Relaxed structures from a DFT study of a free-standing (111) film of 5 cation layers cut from non-polar orthorhombic (Pbcn) HfO2; indexed on a 4.9 × 5.7 × 5.2 Å cell, at -3% biaxial strain, bare

They can include metastable forms, forms that only their symmetry keeps from distorting, and reference structures, such as a clean host or a free molecule. Many lattices were held, and may come from another functional. Learned potentials proposed many of the starting structures, and made any amorphous part.

A bulk crystal (HfO2), relaxed in r2SCAN+rVV10 with the lattice of the film's plane held:
{"group": "P-1", "cell": {"a": 4.887, "b": 5.14, "c": 5.582, "alpha": 88.56, "beta": 88.12, "gamma": 87.46}, "sites": [["Hf", "2i", 0.0098, 0.2488, 0.195], ["Hf", "2i", 0.4995, 0.2448, 0.6874], ["O", "2i", 0.2271, 0.4307, 0.9029], ["O", "2i", 0.2328, 0.9259, 0.0846], ["O", "2i", 0.2624, 0.9416, 0.59], ["O", "2i", 0.2727, 0.4367, 0.4001]]}

A film (20 Hf and 40 O atoms), relaxed in r2SCAN+rVV10:
60
Lattice="6.9334 0 0 -3.2576 6.5294 0 0 0 27.7" pbc="T T F"
O 1.233 1.986 6.986
O 0.155 6.232 7.111
O 5.161 2.476 7.18
O 3.516 5.822 7.467
Hf 1.684 0.303 7.935
Hf 5.048 0.485 7.911
Hf 0.054 3.176 8.105
Hf 3.733 3.725 8.168
O 1.778 4.077 8.645
O -1.415 4.631 8.626
O 3.418 1.713 8.848
O -0.242 1.477 9.078
O 1.571 6.351 9.83
O 1.726 0.221 10.047
O 3.704 3.914 10.239
O 0.032 3.619 10.482
Hf 1.82 4.589 10.815
Hf 3.535 1.211 10.859
Hf -1.557 4.872 10.891
Hf 0.201 1.457 11.104
O 1.984 2.395 11.496
O 5.221 1.907 11.614
O 0.125 5.905 11.837
O 3.701 6.038 11.792
O -1.697 4.239 12.856
O 1.948 4.498 12.938
O 0.192 1.815 13.229
O 3.443 1.464 13.41
Hf 5.223 2.381 13.767
Hf 3.723 5.517 13.823
Hf 1.867 2.671 13.876
Hf 0.367 5.807 13.932
O 5.405 0.196 14.288
O -1.535 6.375 14.471
O 3.642 3.691 14.762
O 0.354 3.95 14.844
O 1.89 2.151 15.908
O 5.465 2.282 15.863
O 0.369 6.283 16.085
O 3.606 5.794 16.203
Hf 1.713 0.202 16.596
Hf 5.313 0.448 16.841
Hf 0.213 3.317 16.808
Hf 3.769 3.6 16.885
O -1.376 4.569 17.216
O 1.886 4.276 17.461
O 0.188 1.438 17.653
O 4.019 1.838 17.87
O 2.157 0.182 18.622
O 2.173 6.476 18.853
O 0.071 3.558 19.073
O 3.812 4.113 19.054
Hf 1.856 4.464 19.532
Hf -1.398 5.013 19.595
Hf 3.799 1.174 19.789
Hf 0.229 1.356 19.765
O 2.074 2.367 20.233
O 0.428 5.713 20.52
O 5.434 1.958 20.588
O -2.577 6.204 20.714

A film (20 Hf and 40 O atoms), relaxed in r2SCAN+rVV10:
60
Lattice="6.9334 0 0 -3.2576 6.5294 0 0 0 27.9" pbc="T T F"
O 1.227 1.699 7.02
O 5.245 2.405 7.149
O 0.372 6.011 7.127
O 3.633 5.681 7.651
Hf 1.921 0.104 7.975
Hf 5.187 0.382 7.995
Hf 0.162 3.048 8.022
Hf 3.883 3.606 8.239
O 1.887 3.802 8.749
O -1.236 4.516 8.725
O 3.509 1.549 8.777
O -0.396 1.591 9.233
O 1.517 6.161 9.88
O 1.748 0.233 10.026
O 3.901 3.666 10.287
Hf 3.637 1.196 10.845
O 0.16 3.621 10.885
Hf 2.063 4.468 10.906
Hf -1.442 4.854 11.007
Hf 0.31 1.445 11.193
O 2.159 2.354 11.657
O 3.696 5.939 11.687
O 5.291 1.655 11.806
O -0.149 6.128 12.064
O -1.965 4.085 12.867
O 1.915 4.642 12.957
O 0.372 1.561 13.287
Hf 3.776 5.61 13.824
O 3.558 1.551 13.904
Hf 5.487 2.377 13.899
Hf 1.948 2.75 13.98
Hf 0.461 5.912 14.078
O 5.545 0.256 14.588
O 0.163 3.871 14.616
O -1.479 6.121 14.721
O 3.237 4.041 15.048
O 1.411 2.031 15.842
O 5.339 2.578 15.938
O 0.532 5.94 16.214
Hf 0.25 3.599 16.731
Hf 1.978 0.306 16.814
O 3.713 5.994 16.818
Hf 5.34 0.64 16.963
Hf 3.875 3.784 17.088
O 3.551 1.739 17.556
O -1.237 4.724 17.584
O 1.921 4.026 17.734
O -0.315 2.012 17.99
O 1.708 0.51 18.822
O 1.581 6.428 18.779
O 3.954 3.798 19.187
Hf 3.653 1.418 19.833
Hf 2.127 4.64 19.752
Hf -1.479 5.258 19.818
Hf 0.205 1.792 19.937
O 0.12 3.925 19.857
O 2.063 2.583 20.503
O 3.641 5.959 20.518
O 5.347 1.907 20.712
O -0.183 6.368 20.88
